Relaxed surfaces of Sc2CsN18W6Si6 (C2/m)

Miller indices refer to the conventional cell with roughly a = 5.0 Å, b = 8.7 Å, c = 18.9 Å, beta = 95.1°. A slab's termination, or an adsorbate's site, needn't be the most stable one. Unless it was free, the lattice is the bulk crystal's, which may come from another functional.

A (001) slab (2 Cs, 36 N, 4 Sc, 12 Si and 12 W atoms), relaxed in r2SCAN:
66
Lattice="5.0348 0 0 -0.001 8.72 0 0 0 35.1865" pbc="T T F"
Cs 4.251 7.256 8.24
N 3.366 0.004 11.41
N 0.845 1.462 11.423
N 3.364 2.917 11.418
N 0.845 4.373 11.414
N 3.365 5.831 11.418
N 0.836 7.277 11.409
Si 1.684 0.012 11.932
Si 4.202 1.467 11.931
Si 1.686 2.919 11.925
Si 4.204 4.367 11.931
Si 1.68 5.822 11.932
Si 4.201 7.279 11.961
N 4.191 1.461 13.654
N 1.689 2.926 13.652
N 4.206 4.366 13.654
N 1.675 5.827 13.654
N 4.206 7.286 13.669
N 1.689 8.719 13.655
W 0.014 0.024 14.917
W 2.51 1.464 14.912
W 0.012 2.906 14.91
W 2.529 4.382 14.911
W 5.028 5.823 14.917
W 2.528 7.266 14.919
N 4.178 1.465 16.183
N 1.696 2.939 16.181
N 4.213 4.349 16.182
N 1.66 5.823 16.185
N 4.214 7.299 16.188
N 1.696 8.712 16.186
Sc 3.364 0.012 17.595
Sc 3.362 2.917 17.591
Sc 0.844 4.37 17.591
Sc 0.845 7.278 17.595
N 2.548 1.464 19.004
N 5.029 2.937 19.001
N 2.511 4.35 18.998
N 0.03 5.826 19.002
N 2.511 7.3 19.005
N 5.028 8.71 19.006
W 1.679 0.022 20.276
W 4.215 1.464 20.275
W 1.677 2.905 20.269
W 4.197 4.383 20.268
W 1.696 5.826 20.27
W 4.195 7.267 20.275
N 0.002 0.003 21.535
N 2.534 1.468 21.533
N 0.001 2.93 21.532
N 2.519 4.362 21.517
N 0.015 5.821 21.532
N 2.519 7.283 21.533
Si 2.524 4.37 23.225
Si 0.004 0.01 23.261
Si 2.524 1.462 23.256
Si 0.007 2.917 23.254
Si 0.009 5.827 23.254
Si 2.521 7.282 23.256
N 3.361 0.011 23.769
N 0.845 1.467 23.764
N 3.36 2.925 23.776
N 0.853 4.371 23.777
N 3.359 5.818 23.768
N 0.845 7.276 23.772
Cs 2.473 4.393 26.947

A (13-1) slab (5 Cs, 90 N, 10 Sc, 30 Si and 30 W atoms), relaxed in r2SCAN with the first 63 atoms held:
165
Lattice="8.72 0 0 -2.8954 18.8807 0 0 0 29.2947" pbc="T T F"
Si 0.001 5.937 12.472
Si 2.906 5.912 12.477
Si 5.816 5.937 12.475
N 0.001 4.223 12.616
N 2.898 4.211 12.633
N 5.823 4.225 12.631
N -1.443 12.94 12.695
N 1.47 12.948 12.684
N 4.365 12.939 12.685
N 0.001 1.7 12.827
N 2.886 1.702 12.863
N 5.835 1.703 12.862
W 0.025 16.51 13.205
W 2.906 16.51 13.208
W 5.823 16.511 13.226
W 1.44 3.04 13.582
W 4.363 3.038 13.561
W 7.279 3.04 13.579
N -1.42 17.848 13.924
N 4.351 17.846 13.925
N 1.465 17.849 13.96
N -0.005 6.601 14.103
N 2.908 6.609 14.092
N 5.821 6.61 14.102
N -1.433 15.339 14.154
N 1.464 15.326 14.171
N 4.362 15.325 14.156
Si -1.441 13.638 14.31
Si 1.464 13.612 14.315
Si 4.369 13.612 14.312
Sc 2.907 0.446 14.647
Sc 5.814 0.446 14.647
Cs -1.447 9.886 14.647
Si 7.266 6.135 14.985
Si 1.456 6.16 14.982
Si 4.361 6.16 14.98
N 1.464 4.447 15.139
N 4.362 4.446 15.124
N 7.258 4.434 15.14
N 0.005 13.162 15.192
N 2.918 13.163 15.203
N 5.83 13.171 15.192
N 4.361 1.923 15.334
N 1.475 1.926 15.37
N 7.246 1.925 15.371
W -1.454 16.733 15.716
W 1.463 16.734 15.733
W 4.385 16.732 15.713
W 0.003 3.261 16.069
W 2.92 3.263 16.086
W 5.8 3.263 16.09
N -0.009 18.069 16.432
N 2.94 18.071 16.432
N 5.825 18.072 16.468
N 1.461 6.833 16.61
N 4.356 6.824 16.611
N 7.268 6.832 16.6
N 0.002 15.548 16.664
N 5.824 15.549 16.679
N 2.928 15.561 16.662
Si 0.01 13.835 16.82
Si 5.825 13.835 16.823
Si 2.92 13.861 16.818
Cs 7.277 7.122 6.906
W 0.014 16.078 8.284
W 2.915 16.079 8.284
W 5.825 16.111 8.305
N -1.416 17.363 8.878
N 1.465 17.429 8.881
N 4.345 17.365 8.879
N -1.444 14.83 9.013
N 4.372 14.835 9.019
N 1.465 14.849 9.059
N -0.012 6.186 9.237
N 5.826 6.2 9.238
Si -1.45 13.038 9.216
Si 1.458 13.034 9.184
Si 4.385 13.034 9.193
N 2.908 6.226 9.255
Sc 2.846 0.093 9.611
Sc 5.872 0.095 9.613
Si 1.453 5.731 9.909
Si 4.364 5.73 9.91
Si 7.265 5.746 9.97
N 4.359 1.437 10.223
N 1.461 3.954 10.204
N 4.361 3.958 10.187
N 7.259 3.962 10.22
Cs 2.95 9.05 10.169
N 0.008 12.736 10.208
N 2.921 12.728 10.199
N 5.824 12.736 10.22
N 1.519 1.441 10.392
N 7.201 1.447 10.391
W -1.457 16.276 10.701
W 1.464 16.295 10.704
W 4.387 16.277 10.7
W 0.003 2.843 10.984
W 2.923 2.833 11.009
W 5.798 2.839 11.011
N -0.017 17.612 11.374
N 2.947 17.612 11.375
N 5.825 17.603 11.451
N 0.008 15.119 11.645
N 2.92 15.12 11.642
N 1.457 6.36 11.669
N 4.359 6.358 11.672
N 7.268 6.369 11.686
N 5.825 15.111 11.668
Si 0.014 13.371 11.799
Si 2.919 13.371 11.793
Si 5.82 13.368 11.809
Sc 1.453 0.264 12.14
Sc 7.269 0.265 12.139
Sc 1.452 0.627 17.156
Sc 7.268 0.628 17.155
Si 0.006 6.404 17.485
Si 2.907 6.401 17.502
Si 5.811 6.401 17.495
N 0 4.662 17.626
N 5.817 4.653 17.65
N -1.442 13.404 17.609
N 1.467 13.415 17.623
N 4.369 13.412 17.626
N 2.906 4.652 17.652
N 0.001 2.169 17.844
N 2.879 2.16 17.92
N 5.843 2.161 17.921
W 0.028 16.933 18.283
W 2.903 16.939 18.286
W 5.823 16.929 18.31
W 1.439 3.495 18.594
W 4.361 3.478 18.59
W 7.283 3.496 18.594
N -1.376 18.325 18.903
N 4.307 18.331 18.903
N 0.001 7.036 19.075
N 2.905 7.044 19.095
N 5.818 7.036 19.087
Cs 2.876 10.722 19.126
N -1.434 15.81 19.075
N 1.465 15.815 19.108
N 4.364 15.818 19.091
N 1.467 18.335 19.072
Si -1.44 14.026 19.325
Si 1.461 14.043 19.385
Si 4.373 14.041 19.385
Sc 2.849 0.797 19.681
Sc 5.875 0.798 19.684
N 2.917 13.546 20.04
Si 1.441 6.738 20.102
Si 4.368 6.738 20.111
Si 7.275 6.735 20.079
N -0.001 13.572 20.057
N 5.838 13.587 20.058
N 4.36 4.923 20.236
N 1.454 4.938 20.276
N 7.27 4.942 20.282
N 4.361 2.343 20.414
N 1.481 2.408 20.416
N 7.242 2.409 20.417
W 0.001 3.661 20.99
W 2.911 3.693 21.011
W 5.812 3.695 21.011
Cs -1.451 12.65 22.389

A (100) slab (5 Cs, 90 N, 10 Sc, 30 Si and 30 W atoms), relaxed in r2SCAN with the first 63 atoms held:
165
Lattice="8.7208 0 0 0 18.8824 0 0 0 29.2878" pbc="T T F"
Si 0 6.365 12.467
Si 2.905 6.391 12.467
Si 5.815 6.391 12.467
N 0 4.663 12.611
N 2.898 4.679 12.626
N 5.823 4.679 12.626
N 1.448 13.395 12.687
N 4.36 13.404 12.696
N 7.273 13.395 12.687
N 0 2.152 12.822
N 2.886 2.157 12.859
N 5.834 2.157 12.859
W 0 16.968 13.228
W 2.917 16.965 13.204
W 5.804 16.965 13.204
W 1.443 3.495 13.577
W 4.36 3.493 13.553
W 7.277 3.495 13.577
N 1.474 18.303 13.922
N 7.247 18.303 13.922
N 4.36 18.308 13.959
N 0 7.056 14.084
N 2.913 7.066 14.094
N 5.808 7.066 14.094
N 1.462 15.782 14.155
N 4.36 15.797 14.17
N 7.259 15.782 14.155
Si 1.455 14.069 14.314
Si 4.36 14.095 14.314
Si 7.266 14.069 14.314
Sc 2.907 0.902 14.644
Sc 5.814 0.902 14.644
Cs 4.36 10.343 14.644
Si 1.455 6.617 14.974
Si 4.36 6.591 14.974
Si 7.266 6.617 14.974
N 1.462 4.904 15.133
N 4.36 4.889 15.118
N 7.259 4.904 15.133
N 0 13.63 15.203
N 2.913 13.62 15.194
N 5.808 13.62 15.194
N 4.36 2.378 15.329
N 1.474 2.383 15.366
N 7.247 2.383 15.366
W 1.443 17.191 15.711
W 4.36 17.193 15.735
W 7.277 17.191 15.711
W 0 3.718 16.06
W 2.917 3.72 16.084
W 5.804 3.72 16.084
N 2.886 18.528 16.429
N 5.834 18.528 16.429
N 0 18.533 16.466
N 1.448 7.291 16.601
N 4.36 7.281 16.592
N 7.273 7.291 16.601
N 0 16.022 16.677
N 2.898 16.007 16.662
N 5.823 16.007 16.662
Si 0 14.321 16.821
Si 2.905 14.295 16.821
Si 5.815 14.295 16.821
Cs 4.36 7.58 6.9
W 2.91 16.532 8.283
W 5.811 16.532 8.283
W 0 16.566 8.305
N 1.479 17.818 8.878
N 7.242 17.818 8.878
N 4.36 17.883 8.879
N 1.451 15.289 9.02
N 4.36 15.295 9.046
N 7.269 15.289 9.02
N 0 6.666 9.247
N 2.919 6.651 9.231
N 5.801 6.651 9.231
Si 1.455 13.488 9.193
Si 4.36 13.489 9.211
Si 7.266 13.488 9.193
Sc 2.847 0.547 9.61
Sc 5.874 0.547 9.61
Si 1.459 6.182 9.902
Si 7.262 6.182 9.902
Si 4.36 6.199 9.963
N 4.36 1.896 10.218
N 1.461 4.406 10.197
N 4.36 4.419 10.197
N 7.26 4.406 10.197
Cs 0 9.495 10.154
N 0 13.183 10.21
N 2.905 13.19 10.212
N 5.816 13.19 10.212
N 1.518 1.894 10.388
N 7.202 1.894 10.388
W 1.439 16.731 10.7
W 4.36 16.749 10.704
W 7.282 16.731 10.7
W 0 3.291 10.976
W 2.921 3.292 11.006
W 5.8 3.292 11.006
N 2.879 18.067 11.372
N 5.841 18.067 11.372
N 0 18.057 11.45
N 2.906 15.574 11.645
N 5.815 15.574 11.645
N 1.451 6.813 11.661
N 4.36 6.819 11.681
N 7.27 6.813 11.661
N 0 15.566 11.665
Si 0 13.822 11.803
Si 2.901 13.827 11.802
Si 5.819 13.827 11.802
Sc 1.451 0.718 12.137
Sc 7.269 0.718 12.137
Sc 1.451 1.085 17.151
Sc 7.269 1.085 17.151
Si 0 6.863 17.485
Si 2.901 6.859 17.486
Si 5.819 6.859 17.486
N 0 5.119 17.623
N 2.906 5.112 17.643
N 5.815 5.112 17.643
N 1.451 13.873 17.627
N 4.36 13.866 17.607
N 7.27 13.873 17.627
N 0 2.628 17.837
N 2.879 2.619 17.915
N 5.841 2.619 17.915
W 0 17.395 18.312
W 2.921 17.394 18.282
W 5.8 17.394 18.282
W 4.36 3.937 18.584
W 1.439 3.954 18.588
W 7.282 3.954 18.588
N 1.518 18.792 18.9
N 7.202 18.792 18.9
N 0 7.502 19.078
N 2.905 7.495 19.076
N 5.816 7.495 19.076
Cs 0 11.19 19.134
N 1.461 16.28 19.091
N 4.36 16.266 19.091
N 7.26 16.28 19.091
N 4.36 18.789 19.07
Si 4.36 14.486 19.324
Si 1.459 14.504 19.386
Si 7.262 14.504 19.386
Sc 2.847 1.256 19.678
Sc 5.874 1.256 19.678
N 0 14.02 20.041
Si 1.455 7.198 20.094
Si 4.36 7.197 20.077
Si 7.266 7.198 20.094
N 2.919 14.035 20.057
N 5.801 14.035 20.057
N 4.36 5.39 20.242
N 1.451 5.397 20.268
N 7.269 5.397 20.268
N 4.36 2.803 20.409
N 1.479 2.867 20.41
N 7.242 2.867 20.41
W 0 4.119 20.982
W 2.91 4.154 21.005
W 5.811 4.154 21.005
Cs 4.36 13.106 22.388

A (110) slab (3 Cs, 54 N, 6 Sc, 18 Si and 18 W atoms), relaxed in r2SCAN:
99
Lattice="5.0348 0 0 0.8454 18.8635 0 0 0 30.3905" pbc="T T F"
N 1.547 14.446 8.211
N 3.374 12.156 8.387
N 1.56 17.047 8.53
Si 1.916 12.87 8.562
W 5.222 15.788 8.592
Cs 3.927 8.152 9.381
Si 4.239 12.662 9.721
N 0.884 12.165 9.778
W 2.619 15.702 9.811
N 4.243 14.417 9.859
N 4.267 16.962 10.008
Sc 0.979 18.387 9.986
N 1.761 0.889 10.212
W 3.111 2.243 10.411
N 1.752 3.558 10.361
Si 1.571 5.32 10.498
N 5.013 5.823 10.698
N 3.418 12.102 11.213
Si 1.747 12.614 11.231
N 1.746 14.359 11.26
W 5.084 15.6 11.377
N 1.752 16.872 11.357
N 4.187 0.834 11.605
Sc 3.433 18.287 11.552
W 0.733 2.107 11.686
N 4.156 3.364 11.853
Si 4.159 5.138 11.937
N 2.495 5.618 12.07
N 0.894 12.031 12.637
Si 4.252 12.538 12.652
N 4.236 14.266 12.749
W 2.551 15.515 12.809
N 4.218 16.767 12.911
N 1.668 0.716 13.082
W 3.336 1.973 13.197
N 1.628 3.216 13.274
Si 1.63 4.958 13.392
N 4.992 5.462 13.505
N 3.415 11.921 14.059
Si 1.739 12.447 14.103
N 1.737 14.17 14.205
W 5.089 15.416 14.269
N 1.725 16.674 14.391
Sc 3.359 18.081 14.454
N 4.161 0.597 14.59
W 0.797 1.86 14.63
N 4.15 3.096 14.758
Si 4.148 4.813 14.85
N 2.476 5.349 14.907
Cs 4.2 8.586 15.195
N 0.889 11.822 15.484
Si 4.252 12.358 15.541
N 4.25 14.075 15.633
W 2.568 15.311 15.761
N 4.239 16.574 15.8
Sc 0.851 17.954 15.936
N 1.64 0.497 16
W 3.311 1.755 16.121
N 1.628 3.001 16.186
Si 1.626 4.724 16.288
N 4.985 5.25 16.331
N 3.408 11.709 16.885
Si 1.735 12.213 16.999
N 1.737 13.955 17.117
W 5.064 15.198 17.193
N 1.698 16.455 17.309
N 4.182 0.404 17.48
W 0.814 1.656 17.581
N 4.164 2.905 17.642
Si 4.148 4.633 17.739
N 2.472 5.14 17.753
N 0.871 11.553 18.32
Si 4.241 12.033 18.454
N 4.244 13.807 18.538
W 2.632 15.064 18.705
N 4.213 16.337 18.785
Sc 5.812 17.747 18.839
N 1.613 0.299 19.033
W 3.316 1.571 19.014
N 1.619 2.812 19.13
Si 1.618 4.557 19.159
N 4.982 5.069 19.178
N 3.387 11.348 19.693
Si 1.794 11.851 19.893
N 1.613 13.613 20.03
W 5.289 14.928 19.98
N 1.604 16.282 20.178
N 4.133 0.209 20.383
Sc 3.231 17.647 20.405
N 4.157 2.754 20.531
W 0.746 1.469 20.579
N 2.481 5.006 20.613
Si 4.161 4.509 20.669
Cs 4.473 9.019 21.009
W 3.178 1.383 21.798
Si 1.449 4.302 21.829
N 1.806 0.124 21.861
N 5.026 5.015 22.004
N 1.818 2.726 22.18

A (131) slab (5 Cs, 90 N, 10 Sc, 30 Si and 30 W atoms), relaxed in r2SCAN with the first 75 atoms held:
165
Lattice="8.72 0 0 -2.8959 19.1048 0 0 0 30.5548" pbc="T T F"
W 0.003 1.457 12.432
W 2.92 1.454 12.449
W 5.8 1.453 12.452
Cs 7.273 8.223 12.799
Sc -1.442 17.775 12.799
Sc 4.372 17.775 12.799
W 0.025 14.993 13.146
W 2.906 14.992 13.149
W 5.823 14.989 13.167
Si -1.441 11.932 13.459
Si 1.464 11.906 13.457
Si 4.369 11.906 13.454
N -1.433 13.614 13.755
N 1.464 13.597 13.768
N 4.362 13.6 13.753
N 5.825 19.02 13.85
N 1.461 4.762 13.892
N 4.356 4.753 13.89
N 7.268 4.764 13.882
N -0.01 19.012 13.885
N 2.939 19.014 13.885
N 0.005 11.241 14.185
N 2.918 11.239 14.195
N 5.83 11.25 14.187
N -1.42 16.095 14.191
N 1.465 16.087 14.227
N 4.351 16.094 14.192
N 0.002 2.406 14.309
N 2.899 2.389 14.322
N 5.824 2.403 14.324
Si 0.002 4.097 14.62
Si 2.907 4.071 14.618
Si 5.817 4.097 14.623
W 1.441 1.01 14.931
W 4.363 1.014 14.91
W 7.28 1.011 14.927
Cs 2.913 7.78 15.277
Sc 0.012 17.332 15.277
Sc 2.918 17.332 15.277
W -1.454 14.549 15.627
W 1.463 14.546 15.645
W 4.385 14.55 15.624
Si 0.01 11.463 15.932
Si 2.92 11.489 15.937
Si 5.825 11.463 15.935
N 0.002 13.157 16.231
N 2.928 13.171 16.233
N 5.824 13.154 16.246
N 1.466 18.577 16.328
N -0.004 4.31 16.368
N 2.909 4.321 16.36
N 5.821 4.319 16.37
N -1.42 18.571 16.363
N 4.351 18.569 16.363
N -1.442 10.796 16.673
N 1.471 10.807 16.665
N 4.365 10.798 16.663
N 5.825 15.644 16.705
N -0.009 15.651 16.67
N 2.94 15.652 16.669
N 7.259 1.946 16.8
N 1.464 1.96 16.802
N 4.362 1.963 16.787
Si 7.267 3.628 17.096
Si 1.457 3.654 17.101
Si 4.362 3.654 17.098
W 0.003 0.571 17.388
W 2.92 0.568 17.405
W 5.801 0.567 17.409
Cs 7.273 7.337 17.755
Sc -1.441 16.889 17.755
Sc 4.372 16.889 17.756
W 0.026 14.106 18.102
W 2.907 14.106 18.106
W 5.823 14.103 18.123
W 0.015 15.88 8.284
W 2.915 15.879 8.284
W 5.824 15.906 8.313
Si -1.45 12.702 8.381
Si 1.464 12.703 8.374
Si 4.38 12.701 8.38
N -1.444 14.484 8.664
N 1.464 14.487 8.7
N 4.373 14.484 8.664
Cs 4.243 6.117 9.12
N -1.417 16.961 9.198
N 1.465 17.022 9.217
N 4.346 16.96 9.198
N 5.825 12.144 9.279
N 0.007 12.15 9.266
N 2.922 12.151 9.264
Sc -0.047 18.323 10.336
Sc 2.978 18.324 10.336
W -1.456 15.429 10.664
W 1.465 15.447 10.675
W 4.385 15.428 10.665
Si 0.013 12.348 10.966
Si 2.918 12.343 10.966
Si 5.822 12.341 10.977
N 4.361 0.322 11.301
N 0.009 14.069 11.274
N 2.919 14.068 11.274
N 5.826 14.054 11.294
N 1.52 0.282 11.465
N 7.201 0.28 11.465
N 2.921 5.149 11.482
N -0.006 5.192 11.516
N 5.802 5.189 11.494
N -1.439 11.707 11.729
N 1.463 11.722 11.724
N 4.369 11.711 11.725
N -0.013 16.537 11.669
N 2.943 16.536 11.67
N 5.824 16.506 11.736
N 1.458 2.758 11.949
N 4.36 2.761 11.937
N 7.264 2.753 11.942
Si 7.261 4.544 12.037
Si 1.452 4.562 12.049
Si 4.365 4.539 12.087
Si -1.435 11.016 18.518
Si 1.462 11.021 18.468
Si 4.374 10.998 18.506
N -1.437 12.807 18.613
N 1.466 12.799 18.618
N 4.368 12.802 18.606
N 1.457 3.848 18.83
N 4.363 3.837 18.831
N 7.266 3.853 18.826
N 5.826 18.158 18.818
N -0.013 18.129 18.885
N 2.943 18.128 18.886
N 5.833 10.368 19.038
N 0.024 10.371 19.061
N 2.905 10.411 19.073
N -1.375 15.28 19.089
N 4.306 15.278 19.09
N 0 1.506 19.261
N 2.907 1.492 19.281
N 5.818 1.491 19.281
N 1.466 15.238 19.254
Si 0.004 3.219 19.578
Si 2.908 3.216 19.588
Si 5.813 3.212 19.588
W 1.442 0.132 19.89
W 4.361 0.113 19.88
W 7.282 0.13 19.89
Sc -0.047 16.341 20.219
Sc 2.977 16.342 20.219
N 0.001 3.416 21.276
N 2.905 3.409 21.291
N 5.819 3.409 21.289
N 1.465 17.642 21.338
Cs 1.584 9.443 21.435
N -1.415 17.705 21.356
N 4.347 17.704 21.357
N 1.453 1.076 21.891
N 4.362 1.073 21.855
N 7.27 1.076 21.891
Si 1.446 2.859 22.175
Si 4.362 2.857 22.181
Si 7.277 2.858 22.174
W 5.826 18.759 22.242
W 0.015 18.786 22.271
W 2.916 18.785 22.271

A (130) slab (5 Cs, 90 N, 10 Sc, 30 Si and 30 W atoms), relaxed in r2SCAN with the first 68 atoms held:
165
Lattice="8.72 0 0 1.4643 18.8255 0 0 0 30.0488" pbc="T T F"
Sc 4.372 18.599 12.51
Sc 7.278 18.599 12.509
N 8.715 5.947 12.79
N 2.908 5.956 12.78
N 5.821 5.956 12.79
W 2.906 15.886 13.223
W 5.823 15.885 13.24
W 8.745 15.887 13.22
N 1.475 1.145 13.423
N 4.361 1.146 13.387
N 7.246 1.143 13.423
N 1.464 3.674 13.529
N 4.362 3.675 13.514
N 7.258 3.661 13.529
Si 1.456 5.393 13.603
Si 4.361 5.393 13.6
Si 7.266 5.367 13.602
Cs 7.273 9.13 13.767
Si 1.464 12.867 13.934
Si 4.369 12.867 13.931
Si 7.279 12.893 13.932
N 1.464 14.585 14.02
N 4.362 14.586 14.005
N 7.287 14.6 14.005
N 1.465 17.114 14.147
N 4.351 17.116 14.111
N 7.3 17.117 14.111
W 2.92 2.374 14.311
W 5.8 2.374 14.314
W 8.723 2.375 14.294
N 5.83 12.313 14.744
N 8.725 12.304 14.744
N 2.918 12.304 14.754
Sc 2.918 18.486 15.024
Sc 8.732 18.486 15.024
N 1.461 5.843 15.305
N 4.356 5.834 15.305
N 7.268 5.843 15.295
W 4.385 15.773 15.735
W 7.266 15.773 15.738
W 1.463 15.772 15.755
N 2.886 1.03 15.938
N 5.835 1.032 15.938
N 8.721 1.033 15.902
N 2.899 3.548 16.044
N 5.824 3.561 16.044
N 8.722 3.562 16.029
Si 2.907 5.254 16.116
Si 5.817 5.28 16.118
Si 8.722 5.28 16.115
Cs 2.913 9.017 16.282
Si 2.92 12.78 16.447
Si 5.825 12.754 16.449
Si 8.73 12.754 16.446
N 2.928 14.487 16.519
N 5.824 14.472 16.534
N 8.722 14.473 16.519
N 2.94 17.004 16.625
N 8.711 17.002 16.626
N 5.825 17.001 16.662
W 1.441 2.261 16.829
W 4.363 2.262 16.808
W 7.28 2.261 16.826
N 1.471 12.2 17.259
N 4.365 12.191 17.258
N 7.278 12.191 17.269
Sc 4.372 18.373 17.539
Sc 7.279 18.373 17.539
W 2.915 16.116 8.283
W 5.825 16.146 8.307
W 8.735 16.116 8.282
Cs 2.916 7.808 8.503
Si 1.464 12.98 8.785
Si 4.381 12.979 8.796
Si 7.269 12.982 8.806
N 4.373 14.785 8.847
N 7.276 14.784 8.844
N 1.465 14.794 8.887
N 4.346 17.311 9.044
N 7.304 17.311 9.043
N 1.465 17.374 9.053
N 2.922 12.55 9.747
N 8.727 12.554 9.749
N 5.825 12.551 9.765
Sc 2.979 18.813 9.98
Sc 8.67 18.814 9.979
N 1.471 6.044 10.355
N 4.346 6.031 10.354
N 7.268 6.046 10.36
W 1.465 16.01 10.71
W 4.385 15.989 10.702
W 7.264 15.991 10.701
N 8.721 1.229 10.768
N 2.843 1.201 10.948
N 5.878 1.203 10.945
Si 2.906 5.504 11.026
Si 5.81 5.536 10.992
Si 8.727 5.538 10.991
N 2.9 3.709 11.09
N 5.827 3.722 11.09
N 8.715 3.73 11.073
Si 2.918 12.971 11.407
Si 5.822 12.969 11.421
Si 8.733 12.976 11.407
N 2.919 14.722 11.486
N 5.826 14.711 11.508
N 8.728 14.723 11.486
N 8.706 17.224 11.549
N 2.944 17.223 11.55
N 5.824 17.202 11.622
W 1.438 2.508 11.738
W 4.363 2.51 11.713
W 7.282 2.511 11.733
N 4.369 12.448 12.245
N 7.281 12.443 12.249
N 1.464 12.457 12.242
N 2.904 5.708 17.799
N 5.818 5.705 17.804
N 8.721 5.695 17.808
W 2.905 15.641 18.305
W 5.823 15.643 18.335
W 8.746 15.642 18.314
N 4.361 0.946 18.427
N 1.479 0.927 18.496
N 7.242 0.926 18.498
N 4.36 3.44 18.538
N 1.458 3.428 18.562
N 7.265 3.429 18.562
Si 1.453 5.174 18.643
Si 4.363 5.18 18.626
Si 7.267 5.176 18.643
Si 1.455 12.586 19.036
Si 4.38 12.588 19.036
Si 7.28 12.649 19.048
N 1.473 14.404 18.999
N 4.354 14.414 18.983
N 7.289 14.436 18.972
N 4.307 16.941 19.113
N 7.341 16.948 19.1
W 8.72 2.144 19.339
W 2.922 2.161 19.346
W 5.799 2.161 19.346
N 1.465 16.909 19.301
N 2.918 12.11 19.702
N 5.835 12.098 19.7
N 8.722 12.084 19.699
Sc 2.973 18.195 20.049
Sc 8.668 18.18 20.061
N 1.458 5.603 20.299
N 4.361 5.606 20.279
N 7.263 5.612 20.301
Cs 7.271 9.689 20.726
N 2.881 0.84 21.009
N 5.839 0.84 21.008
N 8.719 0.777 20.997
N 2.909 3.37 21.202
N 5.813 3.369 21.197
N 8.719 3.359 21.154
Si 2.919 5.174 21.244
Si 5.801 5.177 21.258
Si 8.722 5.177 21.275
W 4.36 2.01 21.743
W 1.45 2.04 21.768
W 7.27 2.039 21.768
Cs 2.893 13.973 21.87
